Relaxed structures from a DFT study of an O vacancy near the interface of SiO2 on Si3N4

They can include metastable forms and reference structures, such as a clean host or a free molecule. Learned potentials proposed many of the starting structures, and made any amorphous part.

A periodic cell (H22N162O149Si194, charge -2), relaxed in HSE06:
527
Lattice="11.3 11.3 0 -11.3 11.3 0 0.0291 0.0511 25.4063" pbc="T T T"
O -4.995 10.143 0.136
O 6.307 10.157 0.141
Si -4.434 8.623 0.244
Si 6.867 8.634 0.242
O -2.27 5.889 0.349
Si -8.081 9.728 0.304
Si 3.217 9.739 0.31
O -0.806 10.588 0.328
O 10.486 10.597 0.341
N 1.796 6.483 0.355
N -0.58 7.872 0.442
O -2.278 17.202 0.359
N 1.797 17.781 0.354
N -0.581 19.178 0.433
Si -1.674 2.262 0.717
Si -1.653 13.565 0.699
O 4.999 5.933 0.792
N -7.104 8.366 0.814
N 4.197 8.38 0.813
O 5.009 17.216 0.788
N 1.68 9.277 0.882
N 1.679 20.574 0.876
O -0.229 2.967 0.961
O -0.204 14.262 0.95
Si 1.141 2.041 1.071
N -7.516 11.146 1.075
N 3.784 11.154 1.091
Si 1.163 13.335 1.068
Si -5.169 16.112 1.085
Si 6.145 16.095 1.085
N -3.007 3.104 1.314
Si 3.482 3.841 1.32
Si -5.787 10.916 1.278
Si 5.515 10.921 1.289
N -2.987 14.41 1.288
Si 3.489 15.144 1.336
Si -1.286 6.612 1.415
Si -1.284 17.926 1.412
N -5.021 12.344 1.604
N 6.273 12.346 1.636
O -8.743 13.852 1.662
O 2.567 13.852 1.682
N -6.205 14.823 1.712
N 5.098 14.818 1.728
N -4.669 7.966 1.832
N 6.631 7.972 1.825
N -2.026 12.185 1.825
Si -0.672 11.138 1.886
Si 10.621 11.139 1.901
N 9.264 12.183 1.853
N -0.09 5.514 2.011
Si 1.528 6.143 1.977
N -0.086 16.824 2.007
Si 1.535 17.448 1.979
Si -3.517 12.91 2.068
Si 7.776 12.907 2.104
N 0.668 0.901 2.227
N 0.689 12.189 2.213
N 2.72 4.971 2.329
N 2.722 16.273 2.344
N -4.182 5.288 2.433
Si -6.263 8.423 2.38
Si 5.038 8.427 2.377
N -4.181 16.595 2.427
Si 1.312 9.202 2.582
Si 1.312 20.506 2.578
Si -5.775 13.464 2.707
Si 5.522 13.465 2.738
Si -3.262 3.902 2.83
N -6.094 10.065 2.792
N 5.212 10.066 2.8
Si -3.255 15.206 2.8
N -2.147 7.1 2.902
N -0.31 9.782 2.854
Si -7.545 11.032 2.875
Si 3.763 11.031 2.89
N -2.142 18.425 2.892
N -0.31 21.078 2.86
Si -3.902 6.926 2.961
H -1.02 9.065 2.955
Si -3.896 18.237 2.955
H -1.022 20.363 2.952
N 1.477 7.553 3.081
N 1.489 18.856 3.081
N -4.219 13.857 3.397
N 7.074 13.856 3.435
Si -0.314 4.619 3.467
H 3.631 6.902 3.484
N -8.919 10.204 3.503
N 2.394 10.191 3.514
Si -0.311 15.936 3.463
H 3.624 18.207 3.482
N -6.989 12.577 3.6
N 4.312 12.574 3.642
N 0.886 3.43 3.735
N -6.883 7.491 3.693
N 4.412 7.503 3.69
N 0.881 14.732 3.742
N -1.802 15.168 3.734
N -1.802 3.846 3.752
Si 2.389 4.245 3.842
Si 0.72 12.998 3.832
Si 0.707 1.702 3.851
Si 2.386 15.546 3.857
H -1.554 13.195 4.131
H -1.571 1.864 4.152
N -0.822 12.574 4.438
N -0.821 1.296 4.508
Si -1.643 6.698 4.542
Si -1.632 18.048 4.536
N -0.13 5.994 4.645
N -4.468 7.369 4.584
N 6.835 7.403 4.571
N -0.131 17.316 4.64
N 2.428 5.673 4.717
Si 1.352 6.92 4.73
N 2.421 16.973 4.734
Si 1.356 18.231 4.733
N 1.971 12.444 4.903
N -9.321 12.454 4.887
N 3.454 3.535 4.967
N 3.432 14.829 5.001
N -2.861 5.537 5.125
Si -9.402 10.733 5.109
Si 1.912 10.718 5.108
Si -7.758 13.171 5.083
Si 3.532 13.167 5.122
N -2.85 16.886 5.105
Si -6.051 7.206 5.171
Si 5.256 7.226 5.162
H -3.828 13.751 5.17
H 7.404 13.756 5.273
Si -2.259 4.005 5.483
Si -2.257 15.35 5.455
N 0.348 10.404 5.669
N 0.345 21.748 5.712
N -2.028 7.756 5.846
Si -0.997 11.593 5.768
N -2.025 19.118 5.839
Si 3.328 4.994 5.946
Si -3.512 6.835 5.932
Si 10.313 11.651 5.876
N -3.18 14.002 5.924
Si -3.499 18.185 5.916
N 4.882 5.684 6
N 8.069 14.008 6.007
Si 3.309 16.295 5.972
N 4.872 16.962 6.029
N 1.877 7.694 6.211
N -8.207 10.144 6.205
N 3.087 10.144 6.245
N -2.346 10.649 6.248
H -5.706 10.697 6.165
N 1.866 19.005 6.212
N 8.943 10.716 6.342
H -0.411 4.949 6.385
H 5.567 10.683 6.45
H -0.478 16.365 6.404
N -6.226 8.281 6.551
N 5.083 8.291 6.556
N -7.065 12.828 6.618
N -1.102 4.265 6.662
N 4.181 12.838 6.697
N -1.131 15.638 6.665
Si -7.936 8.541 6.802
Si 3.372 8.52 6.804
Si -1.991 9.062 6.888
Si -6.927 11.113 6.858
Si -1.972 20.409 6.925
Si 4.29 11.134 6.99
N 2.302 5.152 7.349
N -0.562 12.139 7.305
N -0.532 0.848 7.421
N -4.3 6.552 7.401
Si 0.36 10.629 7.379
N 2.276 16.472 7.373
Si -5.477 16.578 7.403
Si 5.796 16.565 7.449
N -4.281 17.876 7.383
Si 0.399 21.955 7.431
Si -3.804 13.775 7.505
Si 7.495 13.782 7.616
N -5.191 14.858 7.553
Si 1.855 6.769 7.736
N -3.592 9.151 7.722
Si -3.287 10.884 7.715
N 6.072 14.839 7.681
Si 1.832 18.102 7.747
N 7.725 9.171 7.779
Si 8.028 10.911 7.841
N -4.458 12.143 7.811
Si -4.971 8.14 7.856
Si 6.351 8.152 7.865
N -0.532 9.269 7.94
N 6.808 12.167 7.97
Si -6.571 13.852 8.014
N -0.506 20.583 7.96
N 1.628 11.501 8.15
Si 4.677 13.852 8.112
N -9.632 11.5 8.2
Si -1.048 15.098 8.249
N 0.633 3.119 8.261
Si -1.002 3.737 8.255
N 3.186 7.674 8.32
N 0.581 14.453 8.265
N 3.179 18.987 8.313
Si 0.527 12.789 8.411
N -6.966 10.764 8.548
N -2.365 14.008 8.489
Si 0.561 1.464 8.583
N -2.35 2.693 8.563
Si 2.003 4.021 8.607
Si 1.945 15.37 8.634
N 4.209 10.847 8.713
N 4.948 5.538 8.826
N -7.961 14.381 8.834
N 0.597 6.933 8.914
N 3.251 14.388 8.887
N 4.899 16.841 8.857
N 0.589 18.261 8.939
Si -5.599 11.653 9.143
N -2.42 11.16 9.173
Si 0.246 8.576 9.285
N 8.901 11.182 9.29
Si 5.659 11.675 9.265
Si 0.29 19.929 9.324
Si 4.322 6.993 9.435
Si -8.581 10.934 9.425
Si 2.586 10.959 9.443
Si 4.297 18.32 9.444
N -5.675 8.137 9.465
N 5.622 8.146 9.465
N -1.062 4.852 9.559
Si -1.9 12.757 9.576
N -6.05 13.19 9.573
H -6.035 16.232 9.572
N -1.084 16.162 9.587
H 5.265 16.284 9.619
Si 9.444 12.788 9.733
N 5.068 13.159 9.73
N 1.686 9.532 9.864
N 1.746 20.824 9.873
N -0.22 12.564 9.966
N -0.183 1.377 10.142
N 1.745 4.829 10.115
H -1.96 16.203 10.086
H -1.847 4.712 10.177
Si 0.272 5.708 10.171
N 1.681 16.137 10.158
Si 0.23 17.068 10.198
N 6.444 10.647 10.327
N -4.833 10.652 10.268
Si -7.592 13.512 10.346
Si 3.534 13.6 10.427
N -8.464 12.123 10.594
Si -3.257 11.172 10.661
Si 8.02 11.21 10.749
N 2.389 12.281 10.68
Si -5.444 9.154 10.834
N -0.404 8.641 10.869
Si 5.84 9.136 10.853
N -0.396 20.037 10.886
N 3.874 6.462 11.015
H -2.513 7 11.015
N -2.866 12.869 10.967
N 3.839 17.805 11.028
H -2.502 18.404 10.994
N 8.355 12.901 11.053
Si 2.954 4.961 11.308
Si 2.89 16.347 11.348
Si 0.629 12.138 11.369
Si 1.156 9.177 11.456
Si 1.151 20.648 11.479
N -7.556 14.747 11.618
Si -1.335 7.49 11.741
N 3.607 14.789 11.716
Si -1.337 18.902 11.744
Si 0.62 1.26 11.771
N -0.133 6.212 11.805
N -0.156 17.597 11.822
O -4.256 8.746 11.902
N 4.42 9.141 11.902
N -6.829 9.179 11.906
O 6.987 8.733 11.956
N -2.608 10.75 12.22
Si 3.744 7.592 12.298
Si -7.573 7.666 12.304
N 0.897 10.643 12.263
N -10.414 10.767 12.31
N 8.585 10.797 12.327
N 2.019 7.975 12.391
N 2.021 19.372 12.397
Si -2.238 12.458 12.48
Si 8.894 12.528 12.639
N -0.533 12.875 12.592
O 2.226 5.363 12.729
N -0.82 1.687 12.833
O 2.192 16.757 12.767
Si 1.145 6.558 12.902
Si 1.13 17.983 12.913
Si -3.881 9.933 12.987
Si 7.34 9.937 13.036
N -5.222 11.058 13.027
O -5.746 15.992 12.961
O 5.563 15.996 12.961
N 5.969 11.033 13.07
Si -6.841 14.771 13.217
N -1.702 8.118 13.293
Si 4.521 10.184 13.322
Si -6.726 10.265 13.302
Si 4.437 14.84 13.271
N -1.746 19.494 13.305
H -1.132 8.931 13.495
O 3.177 11.061 13.537
H -1.213 20.337 13.501
O -8.052 11.135 13.564
O -5.906 13.531 13.628
O 5.183 13.475 13.636
N -6.67 7.048 13.738
N 4.621 7.01 13.743
O -3.27 12.933 13.661
Si 1.619 10.696 13.8
Si -9.65 10.83 13.808
O 7.797 12.986 13.774
Si -5.33 5.951 13.905
O -3.877 6.729 13.863
Si -5.327 17.217 13.915
O -3.882 18.017 13.895
Si -4.804 12.435 13.953
Si 6.313 12.415 14.019
Si 0.289 2.047 14.096
Si 0.083 13.16 14.134
O 1.158 14.352 14.19
O 3.402 3.614 14.476
O 0.798 6.817 14.48
Si -2.91 7.909 14.488
O 0.796 18.226 14.494
Si -2.94 19.23 14.502
N -3.733 9.419 14.63
O 0.865 11.83 14.634
O 3.526 15.1 14.635
O 1.402 9.37 14.667
N 7.471 9.404 14.673
O -10.442 11.892 14.7
O 1.499 20.778 14.692
N -6.453 9.54 14.879
N 4.749 9.486 14.906
Si -6.814 7.922 15.222
Si 4.45 7.856 15.232
O -1.067 13.463 15.207
O -0.836 2.447 15.29
Si 2.028 3.135 15.287
O -5.138 16.433 15.335
O 6.17 16.47 15.324
Si 1.465 7.959 15.435
Si 2.192 14.595 15.423
Si 1.502 19.369 15.429
O -4.888 11.809 15.464
O 6.21 11.774 15.522
Si 6.179 10.13 15.644
Si -5.02 10.172 15.608
O 2.98 7.564 15.806
O 3.016 18.941 15.804
O -2.216 7.71 15.935
O -2.227 19.045 15.942
O 2.383 13.175 16.245
O -5.72 7.398 16.333
O 5.554 7.358 16.336
O -8.867 13.147 16.291
O 1.395 4.287 16.367
O 1.463 15.654 16.459
Si -5.018 5.976 16.712
Si -5.016 17.249 16.716
Si -1.007 2.049 16.813
Si -1.082 13.278 16.803
O -0.858 17.078 16.843
O -0.876 5.73 16.852
O 0.787 8.199 16.879
O 0.802 19.528 16.876
O 8.775 12.879 17.097
Si -2.046 6.763 17.23
O -5.143 9.951 17.228
O -2.566 12.822 17.169
Si -2.051 18.092 17.227
O 0.065 0.956 17.322
O 6.076 9.882 17.256
O 0.064 12.256 17.28
O -3.528 17.409 17.342
Si 0.172 4.62 17.401
O -3.539 6.118 17.363
Si -9.63 12.177 17.372
Si 1.669 12.18 17.362
Si 0.156 15.959 17.405
O -9.345 10.552 17.505
O 1.941 10.554 17.461
O -0.763 14.651 17.553
O -0.734 3.339 17.746
O 5.433 16.409 17.739
O -5.856 16.402 17.761
Si 1.204 9.224 18.077
Si 1.203 20.535 18.09
O -6.62 14.064 18.407
O 4.659 14.083 18.386
Si 7.979 13.064 18.474
O -1.668 7.506 18.642
Si -5.471 10.749 18.603
Si 5.823 10.748 18.603
O 6.853 11.955 18.61
Si -3.34 13.069 18.551
O -4.034 14.531 18.598
O 7.252 14.514 18.565
O -0.211 9.675 18.732
O -4.465 11.974 18.723
O 2.251 12.839 18.728
Si -5.511 15.187 18.747
Si 5.792 15.193 18.721
O -1.682 18.807 18.651
O -0.217 20.971 18.746
O -6.919 11.439 18.77
O 4.378 11.453 18.773
O -9.052 12.822 18.761
O 0.65 5.148 18.855
O 0.557 16.385 18.898
Si -7.493 12.912 19.139
Si 3.812 12.925 19.132
O 2.097 8.395 19.179
O 2.079 19.676 19.19
Si -1.334 8.827 19.534
Si -1.342 20.132 19.542
O -2.261 12.79 19.716
O 9.022 12.76 19.666
O -2.741 9.574 19.776
O 8.546 9.572 19.778
O -5.268 9.813 19.921
O 6.024 9.849 19.944
O 3.847 6.572 20.216
O -5.555 15.914 20.185
O 5.745 15.913 20.165
O 3.836 17.857 20.211
Si 0.75 4.977 20.453
Si 2.507 7.47 20.468
Si 0.724 16.26 20.493
Si 2.498 18.758 20.469
O 1.839 3.809 20.708
O -7.393 13.385 20.687
O 3.898 13.388 20.677
O 1.826 15.098 20.718
Si -3.939 9.831 20.848
O 1.323 6.438 20.92
Si 7.361 9.845 20.858
O 1.312 17.721 20.921
O -0.71 8.731 21.047
Si 4.839 5.606 21.081
Si 4.842 16.9 21.069
O -0.727 20.03 21.058
O -0.639 4.551 21.244
Si -2.342 12.275 21.243
Si 8.965 12.284 21.203
O -0.656 15.833 21.288
Si 3.123 3.234 21.501
O -3.645 11.311 21.497
O 7.661 11.328 21.492
Si 3.122 14.534 21.502
O -1.074 11.346 21.611
O 10.23 11.354 21.59
O 2.867 8.458 21.715
O 2.865 19.738 21.719
O 3.99 15.829 21.945
O -2.326 2.41 21.979
O 3.984 4.536 21.953
O -5.507 6.514 21.979
O 5.794 6.521 21.987
O -4.044 8.7 22.005
O 7.255 8.711 22.012
O -2.338 13.688 22.041
Si -0.474 9.94 22.132
Si -0.475 21.252 22.126
Si -1.257 3.56 22.412
O 1.102 10.251 22.363
O 1.106 21.546 22.354
Si -1.267 14.842 22.458
O -8.654 13.776 22.821
O 2.652 13.767 22.818
Si -4.497 7.395 22.873
Si 6.805 7.403 22.877
O -0.022 2.701 22.978
Si -9.124 9.195 22.958
Si 2.179 9.203 22.963
O -0.02 13.989 23.006
O -3.212 6.491 23.279
O -3.211 17.794 23.284
O -1.174 9.451 23.501
O -1.169 20.779 23.504
O -1.984 4.33 23.645
Si 1.389 2.955 23.68
Si 1.402 14.247 23.687
O -1.986 15.627 23.681
O 1.438 4.632 23.763
O 1.271 8.149 23.802
O 1.449 15.924 23.758
O 1.266 19.442 23.796
O 3.669 6.557 24.014
O 3.675 17.843 24.015
O -8.091 9.817 24.056
O 3.207 9.833 24.062
Si -2.959 5.359 24.425
N -5.191 7.783 24.392
N 6.107 7.794 24.392
Si -2.967 16.669 24.438
Si 2.533 5.514 24.587
Si 2.536 16.808 24.593
H -1.739 13.135 24.732
H 9.534 13.136 24.748
O 1.467 1.904 24.912
O 1.503 13.194 24.914
O -4.365 4.762 25.019
O -4.376 16.077 25.022
Si -6.593 7.162 25.14
Si 4.702 7.175 25.138
Si -1.343 9.266 25.093
Si -1.343 20.579 25.093
O 3.356 4.249 25.179
O 3.349 15.541 25.194
O 8.439 8.888 25.347
Si 1.075 7.999 25.394
O -2.861 8.879 25.356
Si 1.074 19.297 25.389
